Relaxed structures from a DFT study of the 180° domain wall on (10-10) in wurtzite Al0.750Gd0.250N

They can include metastable forms and reference structures, such as a clean host or a free molecule. Learned potentials proposed many of the starting structures, and made any amorphous part.

The alloy with the wall at one place (81 Al, 27 Gd and 108 N atoms), relaxed in r2SCAN+rVV10:
216
Lattice="10.2979 0 0 0 9.8912 0 -0.063 1.5068 25.6297" pbc="T T T"
N 2.805 2.78 0.796
N 8.031 2.754 0.826
N 2.702 8.666 0.824
N 7.847 8.724 0.813
Al 4.687 2.482 0.937
Al 4.697 8.878 0.928
Al 9.906 2.54 1.013
Al 4.842 5.746 1.038
Gd 10.101 8.812 1.034
Al 10.011 5.644 1.148
N 2.969 5.745 1.228
N 8.092 5.773 1.189
N 5.004 0.744 1.692
Gd 2.246 0.818 1.744
Gd 7.372 0.779 1.742
N 0.307 4.048 1.934
N 5.455 4.058 1.866
Al 2.22 4.19 1.865
Al 7.395 4.187 1.871
N 5.404 7.329 1.933
N 10.195 0.947 2.001
Al 7.348 7.304 1.96
Al 2.299 7.222 2.068
N 0.435 7.008 2.205
N 2.862 4.281 3.596
N 8.05 4.3 3.643
Al 4.737 4.178 3.723
Al 9.914 4.113 3.765
Al 4.818 7.201 3.766
N 8.072 7.283 3.81
N 7.914 0.525 3.934
N 2.606 0.556 3.873
Gd 4.824 0.639 3.928
Al 9.822 0.736 3.869
Al 9.971 7.215 3.914
N 2.865 7.346 3.926
N 5.656 8.601 4.569
N 10.185 2.438 4.673
Al 2.262 5.662 4.674
N 5.455 5.657 4.699
Al 7.37 5.726 4.667
Gd 2.23 2.523 4.81
Gd 7.399 2.523 4.822
N 5.009 2.707 4.836
Al 7.481 8.803 4.752
N 0.135 8.903 4.82
Al 2.078 8.932 4.768
N 0.303 5.657 4.867
N 3.011 5.269 6.418
N 7.917 5.511 6.547
N 2.758 9.052 6.512
Al 4.886 5.449 6.6
Al 9.805 5.631 6.641
Gd 4.976 8.7 6.606
Al 4.686 2.477 6.682
N 7.838 8.898 6.71
Al 9.777 8.857 6.727
N 7.911 2.408 6.945
N 2.769 2.27 7.013
Gd 10.06 2.327 6.996
N 5.455 0.879 7.154
Gd 2.04 7.129 7.373
Al 7.283 0.753 7.493
Al 2.251 0.558 7.611
N 5.378 3.942 7.639
Al 2.299 3.988 7.615
Al 7.286 4.012 7.614
N 0.412 4.386 7.647
Al 7.523 7.091 7.618
N 5.525 6.858 7.718
N 10.03 7.235 7.668
N 0.376 10.161 7.73
N 7.339 0.88 9.344
Gd 5.065 0.694 9.382
N 2.262 3.853 9.466
N 7.476 4.004 9.49
Al 0.375 4.063 9.489
N 7.538 7.013 9.527
N 2.094 7.421 9.528
N 2.487 0.632 9.625
Al 5.531 4.021 9.563
Al 5.599 7.048 9.582
Al 0.195 7.293 9.607
Al 0.477 10.442 9.554
N 9.968 2.306 9.915
Al 8.046 2.367 10.164
Al 2.915 2.417 10.415
N 4.825 2.559 10.509
Al 8.094 5.478 10.451
N 5.03 5.558 10.482
N 4.86 8.59 10.539
Al 2.875 8.796 10.495
Gd 7.94 9.004 10.451
Gd 2.814 5.636 10.639
N 10.108 5.596 10.593
N 10.191 8.957 10.589
N 2.278 2.554 12.13
Gd 0.064 2.298 12.192
N 7.624 2.323 12.2
Al 5.525 2.354 12.248
N 7.354 5.315 12.194
Al 5.477 5.505 12.303
N 2.313 8.676 12.282
Al 0.395 8.798 12.433
Al 5.389 8.888 12.401
Al 0.386 5.644 12.559
N 7.243 9.115 12.567
N 2.257 5.599 12.863
N 4.802 3.913 13.082
Al 8.091 3.952 13.224
N 4.977 10.633 13.229
Al 2.874 3.883 13.296
Gd 7.943 7.148 13.299
N 4.928 7.214 13.294
Al 7.933 10.658 13.317
N 9.954 4.135 13.358
Al 2.94 7.274 13.397
N 10.181 7.263 13.369
Gd 2.753 10.619 13.366
N 9.992 10.308 13.481
N 7.241 1.091 15.036
N 2.167 3.476 15.03
Al 0.219 3.814 15.144
N 7.821 3.994 15.101
N 2.292 7.565 15.137
Gd 5.548 3.769 15.173
Al 5.396 7.214 15.189
Al 0.408 7.372 15.195
Al 5.39 10.577 15.155
Al 0.313 10.456 15.316
N 7.288 6.982 15.382
N 2.161 10.474 15.529
N 4.751 5.659 15.93
Gd 2.571 5.51 16.015
N 4.9 8.925 16.041
Gd 7.883 9.016 16.037
N 9.975 2.186 16.14
Al 8.084 2.408 16.076
Al 8.222 5.523 16.113
N 10.256 5.6 16.077
Al 2.923 8.94 16.221
N 10.132 8.862 16.234
N 4.638 2.004 16.29
Al 2.781 2.15 16.256
N 7.205 2.527 17.766
N 7.594 5.424 17.869
Al 0.365 2.237 17.952
Al 5.321 2.168 18.042
Al 0.363 5.531 17.995
Gd 5.333 5.489 18.026
Al 0.494 8.898 18.01
Al 5.284 9.013 17.995
N 2.247 2.29 18.09
N 2.393 8.902 18.091
N 7.14 9.035 18.067
N 2.317 5.502 18.332
N 9.911 3.859 18.616
Al 8.018 3.904 18.792
N -0.02 7.221 18.77
N 4.745 7.453 18.812
Al 2.869 7.267 19.013
Gd 8.05 7.261 18.966
N -0.042 10.507 19.002
Al 2.846 10.562 19.035
N 4.752 3.585 19.101
Al 2.891 3.799 19.086
N 4.811 10.53 19.097
Gd 7.974 10.747 19.072
Al 5.45 3.742 20.842
Gd 0.167 3.836 20.817
N 7.5 3.838 20.775
N 2.396 3.807 20.902
Gd 5.31 7.372 20.941
Al 0.343 10.55 20.937
N 2.269 10.601 20.883
Gd 0.336 7.26 21.004
N 2.641 7.282 20.962
Al 5.361 10.612 21.021
N 7.653 7.243 21.207
N 7.24 10.579 21.157
N 4.79 5.313 21.566
Al 2.936 5.425 21.707
Al 2.885 9.058 21.833
Al 2.921 2.274 21.882
N 4.849 2.291 21.947
Al 8.019 5.478 21.868
Al 7.986 9.02 21.93
N 9.877 9.116 21.904
N 9.851 2.076 21.953
Al 7.943 2.236 21.977
N 9.879 5.509 22.115
N 4.71 9.201 22.062
N 2.292 5.344 23.513
N 2.109 9.174 23.512
N 7.469 5.274 23.602
N 7.288 9.137 23.635
Al 0.275 2.237 23.726
N 2.203 2.255 23.735
Gd 5.293 5.466 23.724
Al 0.265 9.059 23.654
Al 5.428 2.208 23.81
N 7.372 2.301 23.844
Al 0.355 5.439 23.796
Al 5.42 9.056 23.811
Al 2.844 10.535 24.546
N 9.892 10.56 24.477
Al 2.812 3.862 24.565
Al 8.109 3.9 24.604
Gd 7.936 7.244 24.599
Al 7.981 10.546 24.577
N 4.698 3.639 24.731
N 10.065 3.85 24.693
Gd 2.583 7.318 24.675
N 4.757 10.556 24.681
N 0.046 7.25 24.754
N 5.038 7.468 24.788

The alloy with the wall at one place (81 Al, 27 Gd and 108 N atoms), relaxed in r2SCAN+rVV10:
216
Lattice="10.2979 0 0 0 9.8912 0 -0.063 1.5068 25.6297" pbc="T T T"
N 2.809 2.75 0.805
N 8.029 2.748 0.806
N 2.706 8.629 0.815
N 7.843 8.681 0.788
Al 4.69 2.459 0.936
Al 4.698 8.846 0.919
Al 9.905 2.522 0.992
Gd 10.097 8.767 1.012
Al 10.01 5.617 1.147
Al 4.844 5.726 1.066
N 2.974 5.716 1.248
N 8.09 5.751 1.203
N 5.023 0.714 1.657
Gd 2.229 0.78 1.728
Gd 7.391 0.754 1.702
N 0.312 4.021 1.919
N 5.455 4.022 1.894
Al 2.227 4.16 1.88
Al 7.395 4.163 1.879
N 10.174 0.91 1.963
N 5.4 7.317 1.968
Al 7.345 7.282 1.973
Al 2.3 7.194 2.087
N 0.434 6.978 2.207
N 2.864 4.243 3.618
N 8.056 4.268 3.65
Al 9.923 4.081 3.746
N 2.633 0.478 3.84
Al 9.803 0.687 3.835
Al 4.733 4.129 3.76
Al 4.811 7.172 3.814
N 8.056 7.261 3.821
N 7.886 0.477 3.906
Gd 4.844 0.577 3.87
Al 9.961 7.184 3.91
N 2.86 7.308 3.943
N 10.21 2.391 4.604
Al 2.255 5.63 4.7
N 5.467 5.611 4.718
Al 7.388 5.694 4.686
N 5.621 8.573 4.662
Gd 2.274 2.442 4.793
Gd 7.37 2.483 4.795
Al 7.458 8.773 4.782
N 0.122 8.885 4.781
Al 2.07 8.89 4.787
N 4.983 2.615 4.884
N 0.294 5.607 4.855
N 3.009 5.27 6.431
Al 4.89 5.455 6.604
N 7.935 5.525 6.566
Al 9.85 5.645 6.645
N 2.691 9.051 6.552
Gd 4.947 8.784 6.7
Al 9.78 8.849 6.676
N 7.825 8.878 6.729
Al 4.702 2.431 6.761
N 7.901 2.406 6.895
Gd 10.076 2.394 6.866
N 2.717 2.233 7.004
N 5.518 0.902 7.465
Gd 2.128 7.108 7.504
Al 7.38 0.763 7.601
Al 2.31 3.973 7.637
N 5.42 3.962 7.644
Al 7.312 4 7.643
Al 7.421 7.085 7.622
N 10.17 7.257 7.593
Al 2.108 0.547 7.67
N 0.436 4.395 7.745
N 0.227 10.237 7.676
N 5.487 6.888 7.777
Al 9.993 0.651 9.43
N 8.03 0.903 9.381
N 2.985 3.817 9.358
N 7.973 4.004 9.422
N 7.964 6.984 9.429
Gd 4.746 0.679 9.547
Al 4.849 4 9.472
Al 9.918 4.125 9.45
Al 9.835 7.158 9.481
N 2.941 7.432 9.52
N 2.488 0.591 9.574
Al 4.852 7.156 9.573
N 0.277 2.402 10.025
Al 2.17 2.361 10.235
Al 7.378 2.435 10.327
Al 7.314 5.495 10.382
Al 2.085 8.851 10.45
N 5.502 2.55 10.455
N 0.152 5.651 10.461
N 0.052 8.874 10.512
Gd 7.611 8.931 10.504
Gd 2.405 5.557 10.636
N 5.278 5.572 10.558
N 5.399 8.663 10.564
N 2.821 2.641 12.056
N 8.071 5.324 12.088
N 7.755 2.303 12.194
Al 4.797 2.531 12.182
N 2.794 8.629 12.188
Gd 9.993 2.227 12.254
Al 9.929 5.579 12.285
Al 4.71 8.717 12.294
Al 4.793 5.619 12.538
Al 9.979 8.932 12.507
N 8.098 9.24 12.707
N 2.914 5.607 12.892
Al 7.432 3.91 13.078
N 5.507 3.979 13.13
N 5.11 10.577 13.127
Al 7.113 0.865 13.19
N 0.301 4.132 13.249
Al 2.184 3.935 13.306
N 0.089 7.218 13.26
Gd 7.564 7.151 13.267
Al 2.162 7.285 13.309
N 5.293 7.28 13.339
Gd 2.615 10.59 13.356
N 0.354 10.357 13.458
N 7.08 1.204 15.018
N 7.996 4.022 14.971
N 2.137 3.493 15.123
Al 0.146 3.855 15.13
N 2.182 7.598 15.132
Al 5.421 7.276 15.243
Al 0.315 7.365 15.225
Al 5.271 10.604 15.229
Gd 5.641 3.793 15.337
Al 0.444 10.47 15.324
N 7.366 7.056 15.437
N 2.276 10.497 15.59
Gd 2.619 5.549 15.95
Gd 7.913 9.146 15.934
Al 8.109 2.423 16.004
N 4.79 5.72 15.957
N 9.974 2.157 16.117
Al 8.257 5.55 16.08
N 10.239 5.623 16.072
N 4.868 8.937 16.071
Al 2.911 8.921 16.235
N 10.127 8.911 16.211
N 4.615 2.056 16.337
Al 2.784 2.193 16.306
N 7.198 2.558 17.698
N 7.547 5.412 17.811
Al 0.355 2.242 17.942
Al 0.39 5.539 17.969
Al 0.481 8.908 17.999
Al 5.303 9.042 17.998
N 7.156 9.098 17.991
Al 5.321 2.181 18.064
N 2.228 2.296 18.126
Gd 5.294 5.515 18.072
N 2.378 8.898 18.101
N 2.344 5.513 18.303
N 9.907 3.876 18.585
N -0.036 7.223 18.727
Al 8.011 3.921 18.751
N 4.759 7.494 18.834
Gd 8.029 7.285 18.862
Al 2.873 7.28 19.019
N 10.242 10.512 18.995
Al 2.84 10.565 19.039
Gd 7.967 10.783 19.044
N 4.746 3.587 19.115
Al 2.885 3.806 19.093
N 4.812 10.542 19.103
Al 5.449 3.743 20.849
Gd 0.156 3.832 20.797
N 7.5 3.833 20.752
N 2.386 3.816 20.907
Al 0.339 10.548 20.927
N 2.265 10.598 20.884
Gd 0.306 7.256 20.964
N 2.623 7.277 20.957
Gd 5.332 7.376 20.953
Al 5.359 10.609 21.022
N 7.679 7.242 21.13
N 7.24 10.573 21.137
N 4.784 5.318 21.561
Al 2.926 5.435 21.71
Al 8.023 5.484 21.839
Al 2.876 9.047 21.829
N 9.849 2.074 21.942
Al 2.916 2.275 21.879
N 4.847 2.289 21.947
Al 7.995 9.011 21.898
N 9.883 9.11 21.892
Al 7.942 2.228 21.963
N 9.884 5.505 22.1
N 4.702 9.196 22.061
N 2.299 5.347 23.523
N 2.109 9.162 23.511
N 7.467 5.282 23.575
Al 0.266 9.046 23.64
N 7.288 9.116 23.605
Al 0.273 2.231 23.715
N 2.203 2.248 23.736
Gd 5.285 5.466 23.724
Al 5.426 2.202 23.808
N 7.371 2.293 23.833
Al 0.357 5.439 23.784
Al 5.419 9.044 23.807
Al 2.844 10.522 24.538
N 9.889 10.549 24.459
Al 2.811 3.855 24.568
Al 8.107 3.902 24.581
Gd 7.926 7.239 24.612
Al 7.981 10.527 24.554
N 4.7 3.636 24.727
N 10.063 3.847 24.674
Gd 2.579 7.318 24.696
N 4.758 10.544 24.674
N 0.04 7.244 24.753
N 5.046 7.463 24.811

The alloy with the wall at one place (81 Al, 27 Gd and 108 N atoms), relaxed in r2SCAN+rVV10:
216
Lattice="10.2979 0 0 0 9.8912 0 -0.063 1.5068 25.6297" pbc="T T T"
N 2.809 2.762 0.799
N 8.033 2.755 0.831
N 2.705 8.633 0.812
N 7.844 8.692 0.815
Al 4.691 2.472 0.929
Al 4.697 8.851 0.915
Al 9.906 2.529 1.009
Gd 10.093 8.774 1.034
Al 4.841 5.729 1.062
Al 10.013 5.625 1.157
N 2.972 5.724 1.244
N 8.093 5.758 1.22
N 5.019 0.723 1.65
Gd 2.231 0.788 1.714
Gd 7.386 0.764 1.717
N 0.313 4.028 1.93
N 5.455 4.032 1.893
Al 2.226 4.169 1.877
Al 7.394 4.17 1.892
N 10.18 0.919 1.975
N 5.398 7.321 1.962
Al 7.343 7.288 1.983
Al 2.301 7.201 2.084
N 0.437 6.982 2.217
N 2.864 4.256 3.612
N 8.053 4.273 3.662
N 2.631 0.486 3.828
Al 9.805 0.697 3.843
Al 4.733 4.141 3.751
Al 9.92 4.089 3.753
Al 4.81 7.18 3.804
N 8.058 7.266 3.829
N 7.891 0.489 3.918
Gd 4.84 0.59 3.862
Al 9.961 7.189 3.917
N 2.861 7.317 3.941
N 10.209 2.401 4.612
N 5.625 8.584 4.64
Al 2.254 5.639 4.694
N 5.466 5.623 4.712
Al 7.386 5.702 4.691
Gd 2.269 2.451 4.777
Gd 7.369 2.491 4.81
Al 7.46 8.782 4.781
N 0.122 8.891 4.783
Al 2.069 8.901 4.776
N 4.981 2.631 4.867
N 0.294 5.614 4.864
N 3.007 5.279 6.422
N 2.692 9.069 6.538
Al 4.889 5.467 6.591
N 7.933 5.531 6.572
Al 4.7 2.449 6.735
Al 9.846 5.656 6.653
Gd 4.949 8.795 6.672
N 7.822 8.88 6.729
Al 9.772 8.853 6.676
N 7.914 2.425 6.908
Gd 10.083 2.412 6.873
N 2.712 2.242 6.987
N 5.533 0.918 7.407
Gd 2.121 7.125 7.478
Al 2.091 0.556 7.648
Al 7.39 0.773 7.595
Al 2.31 3.985 7.623
N 5.421 3.973 7.626
Al 7.415 7.089 7.621
N 10.166 7.265 7.601
Al 7.312 4.011 7.655
N 0.213 10.246 7.668
N 0.435 4.416 7.765
N 5.48 6.905 7.754
N 2.989 3.816 9.335
Al 9.983 0.649 9.429
N 8.031 0.906 9.379
Al 4.849 4.009 9.447
N 7.958 4.008 9.45
N 7.959 6.973 9.427
N 2.463 0.599 9.544
Gd 4.719 0.696 9.468
Al 9.897 4.13 9.46
Al 4.831 7.177 9.537
Al 9.827 7.159 9.494
N 2.919 7.436 9.499
N 0.261 2.41 10.016
Al 2.154 2.366 10.204
Al 7.367 2.421 10.335
N 5.493 2.531 10.406
Al 7.32 5.504 10.412
Al 2.068 8.862 10.423
N 0.114 5.639 10.51
N 5.278 5.598 10.502
N 5.359 8.705 10.516
N 0.05 8.857 10.5
Gd 7.578 8.921 10.482
Gd 2.364 5.556 10.589
N 2.785 2.658 12.008
Al 4.808 2.505 12.127
N 7.739 2.292 12.213
Gd 9.976 2.292 12.245
N 8.058 5.359 12.162
N 2.768 8.68 12.161
Al 4.685 8.784 12.248
Al 9.929 5.607 12.361
Al 4.765 5.66 12.407
Al 9.978 8.894 12.494
N 8.094 9.13 12.649
N 2.886 5.626 12.826
N 5.505 4.024 12.944
Al 7.368 3.903 13.112
N 5.18 10.624 13.235
Al 7.27 0.81 13.28
Al 2.168 3.959 13.289
N 0.172 7.224 13.329
Al 2.16 7.315 13.313
N 5.205 7.317 13.252
Gd 2.532 10.629 13.3
N 0.268 4.141 13.399
Gd 7.433 7.14 13.364
N 0.328 10.38 13.401
N 8.105 1.022 14.973
N 2.731 3.513 14.997
Gd 4.951 3.738 15.028
N 7.844 3.949 15.068
Al 4.675 7.423 15.068
N 2.766 7.608 15.066
Al 9.974 10.608 15.142
Al 9.891 3.967 15.208
Al 10.013 7.186 15.283
Al 4.732 10.477 15.313
N 8.171 6.989 15.442
N 2.876 10.548 15.533
N 5.297 5.8 15.804
Gd 2.439 5.555 15.929
N 0.21 2.298 16.076
Al 7.413 2.337 16.076
N 0.221 5.536 16.107
Al 7.304 5.505 16.062
N 5.254 8.885 16.051
N 0.151 8.951 16.128
Gd 7.535 9.01 16.061
N 5.532 1.96 16.223
Al 2.151 2.217 16.165
Al 2.188 8.98 16.167
N 7.313 5.28 17.895
Al 0.317 2.282 17.998
N 7.412 2.381 17.957
Al 0.421 5.51 17.983
Gd 5.081 5.489 18.034
Al 5.276 8.971 17.995
Al 5.486 2.123 18.1
N 2.234 2.283 18.083
Al 0.413 8.924 18.055
N 2.296 8.92 18.089
N 7.146 8.888 18.193
N 2.405 5.484 18.279
N 9.906 3.928 18.65
N -0.022 7.201 18.729
Al 8.009 3.872 18.835
N 4.649 7.473 18.813
Gd 8.04 7.076 18.913
Al 2.798 7.301 19.005
N -0.031 10.538 19.028
Al 2.846 10.563 18.994
N 4.774 3.515 19.097
Al 2.9 3.739 19.083
N 4.812 10.501 19.072
Gd 8.018 10.585 19.186
Al 5.462 3.741 20.84
Gd 0.158 3.849 20.849
N 7.506 3.847 20.821
N 2.391 3.809 20.89
N 2.583 7.281 20.949
Gd 5.334 7.391 20.895
N 2.284 10.603 20.874
Gd 0.276 7.266 20.993
Al 0.366 10.565 20.96
Al 5.34 10.609 21.036
N 7.677 7.238 21.186
N 7.205 10.582 21.235
N 4.781 5.333 21.514
Al 2.923 5.443 21.683
Al 2.87 9.042 21.823
Al 2.919 2.279 21.88
Al 8.011 5.481 21.888
N 9.869 9.13 21.904
N 9.85 2.077 21.967
Al 7.937 2.241 22.002
N 4.84 2.298 21.953
Al 7.975 9.004 21.951
N 9.873 5.521 22.14
N 4.696 9.175 22.062
N 2.303 5.351 23.51
N 2.1 9.168 23.505
N 7.446 5.278 23.614
Al 0.27 2.235 23.738
N 2.2 2.254 23.739
Gd 5.267 5.477 23.693
Al 0.258 9.053 23.657
N 7.284 9.111 23.654
Al 5.426 2.208 23.815
Al 0.36 5.447 23.809
Al 5.415 9.038 23.811
N 7.37 2.298 23.872
Al 2.841 10.525 24.536
N 9.887 10.553 24.481
Al 2.813 3.863 24.563
Al 8.1 3.905 24.611
Gd 7.92 7.229 24.634
Al 7.976 10.531 24.583
N 4.7 3.651 24.72
N 10.063 3.853 24.694
Gd 2.58 7.324 24.692
N 4.753 10.545 24.67
N 0.042 7.249 24.768
N 5.039 7.457 24.811
